Relaxed point defects in BiGeSbO6 (P312)

Each is one defect in a periodic cell, named by the atoms that it adds and removes. Nearby atoms may have rearranged, and its site needn't be the most stable one. Unless it was free, the lattice is the bulk crystal's, which may come from another functional.

Sb in place of one O atom (Bi8Ge8O47Sb9, charge +4, atomic moments summing to 0.8 μB), loosely relaxed in r2SCAN:
72
Lattice="0 0 -10.0328 -5.1385 -8.9001 0 -10.2769 0 0" pbc="T T T"
Sb -5.268 -5.712 -9.972
Bi -12.532 -4.25 -10.001
Bi -10.234 -0.335 -10.005
Bi -5.151 0 -10.025
O -11.179 -7.139 -8.647
O -8.646 -5.983 -8.574
O -10.799 -4.41 -8.638
O -3.436 -2.77 -8.632
O -8.745 -2.606 -8.61
O -1.037 -1.663 -8.578
O -6.193 -1.613 -8.635
O -3.222 -0.015 -8.641
O -5.955 -7.191 -8.53
O -3.686 -6.055 -8.478
O -8.381 -0.005 -8.545
Sb -5.169 -2.997 -7.589
Sb -12.758 -7.428 -7.51
Sb -7.738 -7.403 -7.542
Ge -10.249 -5.899 -7.529
Ge -2.637 -1.453 -7.519
Ge -7.692 -1.443 -7.487
Sb -10.3 -2.906 -7.411
Ge -5.041 -6.106 -7.052
O -9.373 -7.185 -6.47
O -11.85 -6.001 -6.509
O -6.867 -2.82 -6.497
O -4.206 -1.66 -6.501
O -1.941 -0.03 -6.477
O -6.72 -6.11 -6.393
O -9.658 -4.462 -6.418
O -4.503 -4.522 -6.372
O -1.694 -2.729 -6.409
O -9.262 -1.599 -6.385
O -6.966 -0.046 -6.443
O -14.335 -7.34 -6.253
Bi -10.244 -8.883 -5.018
Bi -12.79 -4.398 -5.002
Bi -7.788 -4.385 -5.015
Bi -10.327 -0.102 -4.955
O -5.786 -4.394 -3.708
O -11.242 -7.27 -3.553
O -6.106 -7.2 -3.639
O -3.557 -6.129 -3.603
O -10.935 -4.531 -3.582
O -3.458 -2.757 -3.561
O -8.632 -2.729 -3.598
O -1.018 -1.659 -3.565
O -6.157 -1.537 -3.573
O -3.201 -0.045 -3.574
O -8.714 -6.062 -3.529
O -8.538 -0.027 -3.409
Ge -5.174 -5.868 -2.818
Sb -10.281 -2.992 -2.569
Sb -5.145 -2.895 -2.552
Sb -7.724 -7.425 -2.493
Ge -10.304 -6.005 -2.517
Ge -7.707 -1.455 -2.487
Ge -2.585 -1.449 -2.484
Sb -12.874 -7.399 -2.433
O -4.464 -4.523 -1.554
O -6.682 -5.992 -1.487
O -6.797 -2.779 -1.473
O -9.361 -7.228 -1.405
O -11.859 -6.061 -1.421
O -9.723 -4.502 -1.399
O -1.588 -2.702 -1.385
O -4.136 -1.634 -1.413
O -1.86 -0.029 -1.429
O -4.351 -7.047 -1.265
O -9.23 -1.822 -1.34
O -7.147 -0.034 -1.346
Bi -8.074 -4.149 -0.015

Sb in place of one Bi atom (Bi7Ge8O48Sb9, charge +2), loosely relaxed in r2SCAN:
72
Lattice="0 0 -10.0328 -5.1385 -8.9001 0 -10.2769 0 0" pbc="T T T"
O -5.978 -7.389 -8.757
O -0.883 -1.443 -8.764
O -8.59 -0.002 -8.773
O -11.213 -7.209 -8.659
O -10.948 -4.465 -8.655
O -8.699 -6.059 -8.648
O -3.57 -6.038 -8.642
O -5.769 -4.499 -8.621
O -8.617 -2.762 -8.646
O -3.495 -2.716 -8.616
O -6.174 -1.635 -8.611
O -3.253 -0.036 -8.648
Sb -12.878 -7.402 -7.619
Sb -7.71 -7.416 -7.612
Ge -10.292 -5.912 -7.561
Ge -5.099 -5.91 -7.561
Sb -10.276 -2.93 -7.612
Ge -2.622 -1.424 -7.551
Sb -5.145 -2.955 -7.519
Ge -7.731 -1.527 -7.548
O -6.691 -6.089 -6.58
O -1.658 -2.708 -6.583
O -7.096 -0.047 -6.589
O -9.357 -7.203 -6.505
O -4.236 -7.229 -6.508
O -11.871 -6.09 -6.5
O -9.652 -4.462 -6.496
O -4.457 -4.486 -6.457
O -6.823 -2.798 -6.461
O -9.302 -1.61 -6.497
O -4.172 -1.588 -6.453
O -1.92 -0.018 -6.494
Bi -5.15 -8.88 -5.022
Bi -10.286 -8.837 -5.023
Bi -12.816 -4.46 -5.028
Bi -7.757 -4.464 -5.022
O -11.224 -7.197 -3.551
O -5.843 -4.48 -3.586
O -3.478 -2.787 -3.591
O -6.119 -1.575 -3.582
O -6.071 -7.216 -3.542
O -8.703 -6.08 -3.533
O -3.611 -6.09 -3.464
O -10.925 -4.461 -3.547
O -8.637 -2.713 -3.458
O -0.992 -1.602 -3.536
O -8.381 -0.021 -3.549
O -3.202 -0.046 -3.456
Ge -10.291 -5.915 -2.484
Ge -5.202 -5.906 -2.486
Sb -5.148 -2.951 -2.525
Ge -2.57 -1.524 -2.491
Ge -7.675 -1.424 -2.494
Sb -12.863 -7.415 -2.437
Sb -7.698 -7.401 -2.424
Sb -10.296 -2.931 -2.431
O -9.37 -7.221 -1.393
O -11.873 -6.067 -1.391
O -6.724 -6.048 -1.39
O -9.632 -4.467 -1.385
O -4.527 -4.498 -1.426
O -1.685 -2.773 -1.406
O -6.803 -2.719 -1.431
O -4.12 -1.641 -1.422
O -7.048 -0.036 -1.399
O -4.318 -7.391 -1.285
O -9.42 -1.44 -1.278
O -1.709 -0.008 -1.272
Sb -5.147 -8.884 -0.007
Bi -7.696 -4.417 -0.004
Bi -2.603 -4.419 -0.004
Bi -5.152 -0.012 -0.004

Sb in place of one Bi atom (Bi7Ge8O48Sb9, charge +1, atomic moments summing to 0.9 μB), loosely relaxed in r2SCAN:
72
Lattice="0 0 -10.0328 -5.1385 -8.9001 0 -10.2769 0 0" pbc="T T T"
O -6.013 -7.294 -8.666
O -0.951 -1.524 -8.669
O -8.481 -0.027 -8.669
O -11.205 -7.211 -8.63
O -8.703 -6.055 -8.621
O -3.565 -6.052 -8.621
O -10.951 -4.476 -8.627
O -5.781 -4.492 -8.616
O -8.634 -2.762 -8.63
O -3.496 -2.728 -8.614
O -6.165 -1.623 -8.609
O -3.243 -0.026 -8.632
Sb -12.863 -7.399 -7.567
Sb -7.714 -7.408 -7.567
Sb -10.285 -2.944 -7.566
Ge -7.735 -1.494 -7.55
Ge -2.596 -1.44 -7.55
Ge -10.29 -5.915 -7.543
Ge -5.12 -5.915 -7.55
Sb -5.147 -2.95 -7.524
O -9.367 -7.207 -6.48
O -4.234 -7.216 -6.479
O -11.862 -6.08 -6.471
O -6.706 -6.069 -6.52
O -9.643 -4.473 -6.471
O -4.471 -4.482 -6.457
O -6.82 -2.783 -6.467
O -1.671 -2.737 -6.524
O -9.296 -1.618 -6.472
O -4.164 -1.594 -6.459
O -7.074 -0.044 -6.523
O -1.923 -0.024 -6.47
Bi -10.288 -8.865 -5.022
Bi -5.15 -8.883 -5.021
Bi -7.734 -4.442 -5.021
Bi -2.564 -4.442 -5.022
O -11.214 -7.199 -3.572
O -6.069 -7.208 -3.572
O -8.709 -6.069 -3.563
O -10.93 -4.472 -3.573
O -5.83 -4.48 -3.585
O -3.484 -2.772 -3.586
O -6.13 -1.585 -3.577
O -0.997 -1.61 -3.565
O -8.375 -0.024 -3.573
O -3.594 -6.067 -3.522
O -8.628 -2.735 -3.519
O -3.224 -0.042 -3.523
Sb -12.861 -7.406 -2.478
Sb -7.709 -7.399 -2.475
Ge -10.289 -5.916 -2.501
Ge -5.179 -5.916 -2.494
Sb -10.292 -2.945 -2.476
Sb -5.15 -2.95 -2.519
Ge -2.567 -1.494 -2.495
Ge -7.703 -1.436 -2.493
O -4.284 -7.296 -1.377
O -9.375 -7.22 -1.422
O -11.867 -6.062 -1.418
O -6.728 -6.061 -1.413
O -9.627 -4.476 -1.413
O -4.517 -4.492 -1.43
O -1.672 -2.772 -1.423
O -6.807 -2.732 -1.434
O -4.13 -1.631 -1.428
O -9.349 -1.524 -1.373
O -7.057 -0.025 -1.412
O -1.818 -0.03 -1.375
Sb -5.148 -8.887 -0.009
Bi -7.705 -4.424 -0.006
Bi -2.595 -4.426 -0.006
Bi -5.15 0 -0.006

Sb in place of one Ge atom (Bi8Ge7O48Sb9, charge -1), loosely relaxed in r2SCAN:
72
Lattice="0 0 -10.0328 -5.1385 -8.9001 0 -10.2769 0 0" pbc="T T T"
O -13.597 -6.194 -8.757
O -5.813 -4.207 -8.792
O -6.261 -7.393 -8.737
O -11.101 -7.271 -8.603
O -8.703 -6.06 -8.552
O -10.918 -4.497 -8.611
O -8.633 -2.764 -8.612
O -3.457 -2.773 -8.574
O -0.993 -1.64 -8.602
O -6.132 -1.515 -8.594
O -8.376 -0.068 -8.576
O -3.309 -0.1 -8.599
Sb -12.748 -7.475 -7.53
Sb -7.803 -7.483 -7.513
Ge -10.276 -5.928 -7.524
Sb -5.143 -5.93 -7.528
Sb -10.275 -2.971 -7.526
Sb -5.138 -2.854 -7.535
Ge -7.716 -1.487 -7.529
Ge -2.563 -1.493 -7.526
O -9.457 -7.282 -6.453
O -11.84 -6.064 -6.484
O -6.821 -2.782 -6.497
O -4.145 -1.528 -6.457
O -1.905 -0.081 -6.471
O -9.628 -4.496 -6.44
O -1.649 -2.778 -6.449
O -9.28 -1.645 -6.444
O -6.973 -0.099 -6.449
O -14.297 -7.38 -6.319
O -6.953 -6.22 -6.268
O -4.456 -4.217 -6.287
Bi -7.734 -4.48 -5.016
Bi -2.582 -4.411 -5.016
Bi -10.24 -0.014 -5.014
Bi -5.143 -0.007 -5.005
O -11.198 -7.206 -3.579
O -6.037 -7.235 -3.572
O -8.698 -6.072 -3.582
O -3.561 -6.067 -3.571
O -10.917 -4.496 -3.587
O -5.806 -4.512 -3.576
O -8.637 -2.756 -3.592
O -3.486 -2.764 -3.595
O -6.14 -1.648 -3.573
O -1.004 -1.64 -3.582
O -8.356 -0.051 -3.599
O -3.21 -0.044 -3.58
Sb -12.852 -7.417 -2.511
Sb -7.696 -7.412 -2.509
Ge -10.278 -5.925 -2.51
Ge -5.137 -5.939 -2.508
Sb -10.278 -2.967 -2.511
Sb -5.137 -2.984 -2.509
Ge -7.715 -1.49 -2.513
Ge -2.568 -1.484 -2.51
O -9.356 -7.211 -1.447
O -4.238 -7.242 -1.45
O -11.847 -6.09 -1.426
O -6.707 -6.071 -1.439
O -9.645 -4.495 -1.431
O -4.461 -4.51 -1.447
O -6.8 -2.783 -1.44
O -1.65 -2.759 -1.44
O -9.273 -1.651 -1.436
O -4.137 -1.652 -1.441
O -7.068 -0.053 -1.442
O -1.923 -0.049 -1.422
Bi -12.816 -4.477 -0.007
Bi -7.699 -4.406 -0.004
Bi -5.135 -0.001 -0.016
Bi -0.038 -0.019 -0.005

Ge in place of one O atom (Bi8Ge9O47Sb8, charge +2), loosely relaxed in r2SCAN:
72
Lattice="0 0 -10.0328 -5.1385 -8.9001 0 -10.2769 0 0" pbc="T T T"
Bi -10.313 -8.865 -9.999
Ge -5.228 -5.756 -10.025
Bi -12.623 -4.318 -9.982
Bi -7.956 -4.263 -10.024
Bi -10.24 -0.215 -10.006
O -3.359 -2.76 -8.715
O -8.355 -8.897 -8.641
O -11.218 -7.131 -8.604
O -10.852 -4.417 -8.624
O -8.675 -2.671 -8.616
O -0.973 -1.591 -8.585
O -6.17 -1.495 -8.617
O -8.688 -6.004 -8.546
O -8.397 -0.006 -8.517
O -5.987 -7.153 -8.443
O -3.666 -6.064 -8.417
Sb -5.214 -3.121 -7.75
Ge -2.643 -1.473 -7.56
Sb -12.805 -7.412 -7.464
Sb -7.746 -7.399 -7.499
Ge -10.282 -5.897 -7.494
Sb -10.276 -2.904 -7.463
Ge -7.663 -1.435 -7.485
Ge -5.074 -6.086 -7.071
O -4.223 -1.75 -6.6
O -9.41 -7.215 -6.454
O -11.866 -6 -6.451
O -6.834 -2.758 -6.47
O -1.671 -2.717 -6.46
O -9.653 -4.457 -6.429
O -9.252 -1.611 -6.406
O -1.998 -0.051 -6.444
O -6.993 -0.02 -6.4
O -6.756 -6.088 -6.333
O -4.481 -4.556 -6.297
O -14.405 -7.36 -6.236
Bi -5.086 -0.094 -5.072
Bi -2.565 -4.365 -5.03
Bi -7.748 -4.316 -5.034
Bi -10.339 -0.125 -4.96
O -5.806 -4.415 -3.672
O -11.184 -7.3 -3.585
O -6.048 -7.221 -3.641
O -8.673 -6.052 -3.562
O -3.52 -6.074 -3.63
O -10.917 -4.536 -3.552
O -8.672 -2.703 -3.569
O -3.521 -2.711 -3.575
O -6.192 -1.566 -3.562
O -3.19 -0.037 -3.576
O -1.049 -1.688 -3.543
O -8.502 -0.012 -3.473
Ge -5.133 -5.879 -2.768
Sb -12.837 -7.386 -2.489
Sb -7.687 -7.413 -2.515
Ge -10.257 -6.007 -2.545
Sb -10.305 -3 -2.515
Sb -5.179 -2.906 -2.522
Ge -2.612 -1.455 -2.473
Ge -7.747 -1.44 -2.48
O -6.656 -6.015 -1.502
O -4.461 -4.487 -1.545
O -9.312 -7.203 -1.422
O -4.287 -7.046 -1.374
O -11.799 -6.094 -1.444
O -9.642 -4.49 -1.384
O -6.846 -2.771 -1.449
O -1.651 -2.758 -1.379
O -9.304 -1.719 -1.355
O -4.177 -1.606 -1.411
O -7.154 -0.026 -1.367
O -1.864 -0.043 -1.43

Ge in place of one O atom (Bi8Ge9O47Sb8, charge +4), loosely relaxed in r2SCAN:
72
Lattice="0 0 -10.0328 -5.1385 -8.9001 0 -10.2769 0 0" pbc="T T T"
Bi -12.61 -4.281 -10.006
Bi -10.249 -0.284 -10.019
O -11.141 -7.203 -8.65
O -5.952 -7.22 -8.622
O -3.615 -6.113 -8.572
O -8.657 -6.006 -8.615
O -10.864 -4.467 -8.626
O -8.727 -2.691 -8.616
O -6.174 -1.771 -8.649
O -1.04 -1.701 -8.606
O -8.351 -0.065 -8.592
O -3.209 -0.033 -8.628
O -3.516 -2.734 -8.547
Sb -7.702 -7.395 -7.582
Sb -12.748 -7.465 -7.55
Ge -10.24 -5.937 -7.543
Ge -7.72 -1.495 -7.521
Ge -2.567 -1.429 -7.496
Sb -10.305 -2.957 -7.443
Sb -5.104 -2.821 -7.405
Ge -5.031 -6.137 -7.277
O -4.552 -4.503 -6.615
O -9.314 -7.186 -6.473
O -11.812 -6.087 -6.486
O -6.677 -6.074 -6.5
O -6.843 -2.874 -6.508
O -6.957 -0.108 -6.493
O -1.851 -0.004 -6.507
O -9.648 -4.495 -6.432
O -1.681 -2.749 -6.408
O -9.267 -1.635 -6.419
O -4.117 -1.544 -6.366
O -14.347 -7.305 -6.329
Bi -10.271 -8.775 -4.957
Bi -12.756 -4.459 -4.987
Bi -7.791 -4.465 -5.008
Bi -10.28 -0.073 -4.981
O -5.77 -4.415 -3.731
O -6.119 -7.199 -3.644
O -3.556 -6.128 -3.592
O -10.954 -4.522 -3.589
O -3.441 -2.795 -3.572
O -8.618 -2.745 -3.623
O -1.005 -1.635 -3.588
O -6.13 -1.534 -3.58
O -3.227 -0.046 -3.572
O -11.263 -7.226 -3.495
O -8.735 -6.084 -3.52
O -8.489 -0.011 -3.427
Ge -5.177 -5.882 -2.788
Sb -10.271 -2.969 -2.581
Sb -5.137 -2.918 -2.564
Sb -7.72 -7.433 -2.48
Ge -10.31 -5.982 -2.474
Ge -7.695 -1.454 -2.505
Ge -2.575 -1.471 -2.512
Sb -12.902 -7.386 -2.383
O -6.683 -5.995 -1.473
O -4.49 -4.538 -1.54
O -6.794 -2.78 -1.495
O -9.367 -7.239 -1.386
O -11.875 -6.029 -1.373
O -9.69 -4.494 -1.427
O -1.592 -2.729 -1.42
O -9.232 -1.776 -1.382
O -4.121 -1.655 -1.431
O -1.875 -0.046 -1.433
O -4.382 -7.043 -1.283
O -7.125 -0.029 -1.34
Ge -5.291 -5.708 -0.042
Bi -7.993 -4.221 -0.041
Bi -5.119 -0.022 -0.021

Ge in place of one O atom (Bi8Ge9O47Sb8, charge +6), loosely relaxed in r2SCAN:
72
Lattice="0 0 -10.0328 -5.1385 -8.9001 0 -10.2769 0 0" pbc="T T T"
Bi -7.987 -4.264 -10.03
Bi -12.612 -4.128 -9.965
O -6.067 -6.711 -8.798
O -3.801 -5.879 -8.806
O -11.201 -7.213 -8.664
O -8.792 -2.714 -8.651
O -8.286 -8.888 -8.639
O -8.746 -5.983 -8.57
O -10.931 -4.495 -8.558
O -6.215 -1.752 -8.642
O -1.115 -1.833 -8.623
O -8.419 -0.053 -8.644
O -3.573 -2.67 -8.496
Sb -12.784 -7.51 -7.572
Ge -7.779 -1.501 -7.56
Sb -7.773 -7.35 -7.549
Ge -10.318 -5.952 -7.511
Ge -2.562 -1.397 -7.477
Sb -10.344 -2.997 -7.403
Ge -5.101 -5.983 -7.298
Sb -5.132 -2.705 -7.329
O -6.883 -8.848 -6.59
O -4.583 -4.421 -6.593
O -14.429 -7.253 -6.513
O -11.922 -6.094 -6.52
O -6.715 -6.074 -6.474
O -6.895 -2.858 -6.511
O -7.037 -0.123 -6.504
O -9.381 -7.206 -6.445
O -9.711 -4.519 -6.357
O -1.705 -2.708 -6.352
O -9.309 -1.639 -6.449
O -4.102 -1.447 -6.315
Bi -7.828 -4.436 -4.991
Bi -10.246 -0.075 -4.993
Bi -10.334 -8.773 -4.905
Bi -12.727 -4.428 -4.939
O -6.173 -7.222 -3.671
O -5.759 -4.411 -3.626
O -8.587 -2.715 -3.624
O -1.006 -1.605 -3.619
O -11.204 -7.138 -3.487
O -3.568 -6.125 -3.529
O -10.925 -4.48 -3.538
O -6.055 -1.595 -3.536
O -3.298 -0.057 -3.539
O -8.362 -0.001 -3.482
O -8.69 -5.993 -3.412
O -3.409 -2.9 -3.434
Ge -5.22 -5.933 -2.845
Sb -10.235 -2.916 -2.591
Sb -7.752 -7.44 -2.464
Ge -2.574 -1.47 -2.507
Ge -7.627 -1.44 -2.515
Sb -12.819 -7.393 -2.387
Ge -10.297 -5.919 -2.392
Sb -5.128 -2.958 -2.442
O -6.536 -6.105 -1.389
O -9.671 -4.414 -1.351
O -6.812 -2.797 -1.446
O -11.763 -2.591 -1.376
O -9.198 -1.696 -1.418
O -7.007 -0.037 -1.373
O -1.897 -0.041 -1.445
O -4.294 -7.324 -1.296
O -9.356 -7.195 -1.327
O -11.892 -5.986 -1.346
O -4.075 -1.72 -1.342
O -4.548 -4.67 -1.245
Ge -5.018 -6.12 -0.17
Bi -10.344 -0.468 -0.029
Bi -5.113 -0.02 -0.004

Ge in place of one O atom (Bi8Ge9O47Sb8, charge -2), loosely relaxed in r2SCAN:
72
Lattice="0 0 -10.0328 -5.1385 -8.9001 0 -10.2769 0 0" pbc="T T T"
Bi -10.282 -8.892 -9.987
Bi -2.727 -4.432 -9.97
Bi -10.262 -0.035 -9.977
Ge -5.47 -4.624 -9.373
O -13.602 -6.157 -8.591
O -6.015 -7.48 -8.532
O -11.062 -7.276 -8.516
O -8.639 -6.055 -8.545
O -10.866 -4.482 -8.542
O -8.583 -2.714 -8.497
O -3.309 -2.688 -8.546
O -0.908 -1.56 -8.496
O -8.375 -0.042 -8.482
O -3.253 -0.044 -8.546
O -6.112 -1.369 -8.442
Sb -12.743 -7.43 -7.46
Sb -7.682 -7.433 -7.499
Ge -5.081 -5.95 -7.454
Ge -10.222 -5.911 -7.48
Sb -10.259 -2.957 -7.451
Sb -5.123 -2.943 -7.547
Ge -2.528 -1.467 -7.451
Ge -7.692 -1.445 -7.402
O -9.322 -7.204 -6.407
O -4.157 -7.196 -6.432
O -6.68 -6.152 -6.395
O -11.778 -6.066 -6.395
O -9.569 -4.484 -6.407
O -1.622 -2.77 -6.372
O -6.786 -2.726 -6.371
O -4.129 -1.654 -6.424
O -1.961 -0.056 -6.356
O -4.457 -4.479 -6.349
O -9.278 -1.633 -6.347
O -7.08 -0.014 -6.285
Bi -5.14 -8.858 -5.004
Bi -7.698 -4.461 -5.021
Bi -2.64 -4.457 -5.017
Bi -5.093 -0.019 -5.006
O -3.626 -6.253 -3.728
O -10.987 -4.508 -3.711
O -5.803 -4.481 -3.696
O -3.515 -2.629 -3.704
O -11.244 -7.3 -3.62
O -6.136 -7.218 -3.632
O -8.771 -6.087 -3.611
O -8.65 -2.823 -3.616
O -6.171 -1.601 -3.606
O -0.994 -1.549 -3.609
O -8.434 -0.13 -3.557
O -8.386 -8.899 -3.549
Ge -10.382 -5.961 -2.585
Ge -5.16 -5.948 -2.632
Sb -10.355 -2.99 -2.593
Sb -5.132 -2.951 -2.606
Sb -12.907 -7.48 -2.521
Sb -7.752 -7.36 -2.478
Ge -7.746 -1.549 -2.504
Ge -2.59 -1.433 -2.512
O -4.269 -4.52 -1.811
O -4.308 -7.231 -1.49
O -11.937 -6.137 -1.506
O -6.734 -5.985 -1.523
O -9.839 -4.543 -1.547
O -6.789 -2.829 -1.505
O -1.709 -2.729 -1.518
O -4.171 -1.652 -1.455
O -7.081 -8.899 -1.403
O -9.421 -7.193 -1.443
O -9.292 -1.768 -1.435
O -7.123 -0.098 -1.412
Bi -7.993 -4.328 -0.002

Ge in place of one O atom (Bi8Ge9O47Sb8, charge -4), loosely relaxed in r2SCAN:
72
Lattice="0 0 -10.0328 -5.1385 -8.9001 0 -10.2769 0 0" pbc="T T T"
Bi -8.058 -4.133 -9.975
Bi -10.197 -0.106 -10.012
Bi -5.29 -0.059 -10.013
Ge -5.537 -4.709 -9.567
O -6.066 -7.53 -8.662
O -13.597 -6.212 -8.58
O -8.662 -5.993 -8.595
O -3.354 -2.702 -8.621
O -3.335 -0.036 -8.598
O -11.064 -7.249 -8.487
O -10.848 -4.414 -8.506
O -0.931 -1.553 -8.485
O -8.608 -2.654 -8.379
O -8.305 -0.06 -8.361
O -6.179 -1.426 -8.339
Sb -7.708 -7.424 -7.603
Ge -5.028 -5.996 -7.567
Ge -10.231 -5.855 -7.482
Sb -5.192 -3.02 -7.544
Ge -2.604 -1.48 -7.515
Sb -12.713 -7.442 -7.381
Sb -10.282 -2.9 -7.363
Ge -7.682 -1.43 -7.219
O -14.478 -7.278 -6.466
O -6.652 -6.185 -6.503
O -4.166 -1.694 -6.456
O -9.298 -7.138 -6.435
O -11.799 -5.996 -6.383
O -4.355 -4.61 -6.404
O -9.556 -4.449 -6.369
O -1.692 -2.76 -6.379
O -2.045 -0.049 -6.414
O -6.848 -2.799 -6.255
O -12.114 -8.887 -6.168
O -9.341 -1.549 -6.248
Bi -7.703 -4.661 -4.953
Bi -2.692 -4.413 -4.97
Bi -5.308 -8.717 -4.929
Bi -4.896 -0.002 -4.912
O -3.672 -6.303 -3.843
O -10.933 -4.578 -3.788
O -5.733 -4.344 -3.761
O -3.541 -2.424 -3.79
O -11.342 -7.351 -3.734
O -6.203 -7.007 -3.558
O -8.843 -6.219 -3.561
O -8.562 -2.936 -3.601
O -11.197 -1.643 -3.636
O -6.143 -1.485 -3.585
O -8.544 -0.185 -3.584
O -8.191 -8.829 -3.39
Ge -5.102 -5.831 -2.652
Sb -12.973 -7.509 -2.605
Ge -10.447 -6.069 -2.626
Sb -10.31 -3.114 -2.632
Sb -5.079 -2.864 -2.624
Ge -7.756 -1.56 -2.544
Ge -2.477 -1.447 -2.489
Sb -7.755 -7.298 -2.099
O -3.984 -4.405 -2.043
O -12.07 -6.086 -1.653
O -9.823 -4.68 -1.564
O -1.702 -2.911 -1.625
O -9.839 -7.442 -1.495
O -4.32 -7.214 -1.543
O -6.714 -2.705 -1.485
O -9.282 -1.883 -1.453
O -4.094 -1.638 -1.431
O -7.254 -0.089 -1.424
O -6.259 -5.433 -1.299
O -1.686 -0.287 -1.276
Bi -2.761 -4.441 -0.007

Ge in place of one O atom (Bi8Ge9O47Sb8, charge +3, atomic moments summing to 0.8 μB), loosely relaxed in r2SCAN:
72
Lattice="0 0 -10.0328 -5.1385 -8.9001 0 -10.2769 0 0" pbc="T T T"
Bi -10.295 -8.869 -10.023
Ge -5.266 -5.713 -10.008
Bi -12.601 -4.322 -9.997
Bi -10.242 -0.234 -10.009
O -3.399 -2.766 -8.655
O -11.201 -7.135 -8.624
O -8.687 -6.002 -8.567
O -10.845 -4.42 -8.621
O -8.692 -2.666 -8.613
O -6.162 -1.584 -8.642
O -0.994 -1.618 -8.579
O -3.221 -0.012 -8.638
O -5.987 -7.161 -8.523
O -3.677 -6.085 -8.489
O -8.371 -0.025 -8.548
Sb -5.149 -3.017 -7.637
Sb -12.789 -7.426 -7.499
Sb -7.745 -7.396 -7.53
Ge -10.275 -5.9 -7.504
Ge -7.674 -1.454 -7.502
Ge -2.613 -1.452 -7.531
Sb -10.279 -2.912 -7.446
Ge -5.069 -6.115 -7.139
O -9.391 -7.203 -6.46
O -11.867 -6.013 -6.47
O -6.828 -2.811 -6.509
O -4.187 -1.687 -6.524
O -1.952 -0.024 -6.464
O -6.735 -6.088 -6.391
O -9.652 -4.465 -6.419
O -4.509 -4.542 -6.413
O -1.667 -2.719 -6.428
O -9.242 -1.615 -6.4
O -6.974 -0.044 -6.44
O -14.387 -7.346 -6.27
Bi -7.763 -4.367 -5.015
Bi -2.534 -4.383 -5.009
Bi -10.326 -0.109 -4.96
Bi -5.105 -0.016 -5.022
O -5.795 -4.42 -3.667
O -11.212 -7.278 -3.56
O -6.064 -7.211 -3.616
O -3.534 -6.082 -3.597
O -10.938 -4.53 -3.574
O -8.663 -2.713 -3.588
O -3.502 -2.74 -3.557
O -1.047 -1.671 -3.558
O -6.181 -1.559 -3.563
O -3.201 -0.033 -3.566
O -8.682 -6.052 -3.541
O -8.512 -0.005 -3.449
Ge -5.145 -5.876 -2.742
Sb -7.694 -7.418 -2.49
Ge -10.275 -5.997 -2.531
Sb -10.304 -2.987 -2.539
Sb -5.174 -2.907 -2.519
Ge -2.608 -1.456 -2.476
Ge -7.74 -1.445 -2.485
Sb -12.861 -7.385 -2.449
O -6.663 -6.012 -1.453
O -4.48 -4.496 -1.507
O -6.842 -2.773 -1.458
O -9.333 -7.209 -1.411
O -11.819 -6.076 -1.424
O -9.677 -4.492 -1.405
O -1.64 -2.749 -1.389
O -9.29 -1.738 -1.363
O -4.169 -1.61 -1.408
O -7.152 -0.027 -1.356
O -1.871 -0.045 -1.42
O -4.32 -7.019 -1.303
Bi -7.993 -4.247 -0.01

Ge in place of one O atom (Bi8Ge9O47Sb8, charge +1, atomic moments summing to 0.8 μB), loosely relaxed in r2SCAN:
72
Lattice="0 0 -10.0328 -5.1385 -8.9001 0 -10.2769 0 0" pbc="T T T"
Bi -10.346 -8.841 -10.013
Bi -12.669 -4.429 -9.96
Bi -8.05 -4.199 -9.996
Ge -5.544 -5.465 -9.898
O -8.371 -8.877 -8.666
O -3.299 -2.765 -8.738
O -11.218 -7.079 -8.579
O -10.861 -4.38 -8.595
O -8.632 -2.599 -8.556
O -6.14 -1.48 -8.6
O -0.921 -1.514 -8.587
O -13.483 -8.862 -8.49
O -5.995 -7.099 -8.456
O -8.694 -5.98 -8.54
O -3.618 -6.02 -8.279
Sb -5.172 -3.107 -7.737
Ge -2.598 -1.453 -7.61
Sb -7.75 -7.382 -7.514
Ge -10.273 -5.854 -7.47
Sb -10.254 -2.851 -7.461
Ge -7.63 -1.403 -7.453
Sb -12.78 -7.382 -7.406
Ge -5.052 -6.097 -7.025
O -4.169 -1.75 -6.62
O -9.402 -7.2 -6.45
O -6.798 -2.74 -6.459
O -1.638 -2.67 -6.461
O -2.004 -0.029 -6.471
O -12.085 -8.899 -6.371
O -11.825 -5.989 -6.379
O -9.612 -4.415 -6.432
O -9.227 -1.575 -6.369
O -6.753 -6.095 -6.328
O -14.411 -7.392 -6.189
O -4.539 -4.556 -6.228
Bi -5.045 -0.111 -5.065
Bi -7.708 -4.33 -5.026
Bi -2.576 -4.336 -5.022
Bi -0.092 -0.144 -4.953
O -6.047 -7.225 -3.656
O -3.502 -6.037 -3.658
O -11.168 -7.345 -3.645
O -8.665 -6.092 -3.597
O -10.942 -4.567 -3.631
O -5.807 -4.463 -3.617
O -8.698 -2.755 -3.574
O -6.2 -1.613 -3.589
O -8.468 -0.067 -3.583
O -3.165 -0.07 -3.568
O -3.544 -2.724 -3.548
O -1.077 -1.73 -3.539
Ge -5.099 -5.931 -2.71
Sb -12.841 -7.432 -2.573
Ge -10.266 -6.034 -2.596
Sb -7.673 -7.435 -2.523
Sb -10.347 -3.05 -2.525
Sb -5.199 -2.926 -2.504
Ge -7.775 -1.479 -2.519
Ge -2.618 -1.486 -2.435
O -9.317 -7.245 -1.462
O -4.237 -7.179 -1.532
O -11.807 -6.161 -1.501
O -6.633 -6.075 -1.491
O -9.712 -4.574 -1.479
O -4.505 -4.485 -1.477
O -6.874 -2.779 -1.455
O -1.702 -2.834 -1.388
O -9.352 -1.713 -1.399
O -4.208 -1.592 -1.4
O -7.164 -0.066 -1.428
O -1.846 -0.065 -1.421
Bi -10.173 -0.099 -0.024
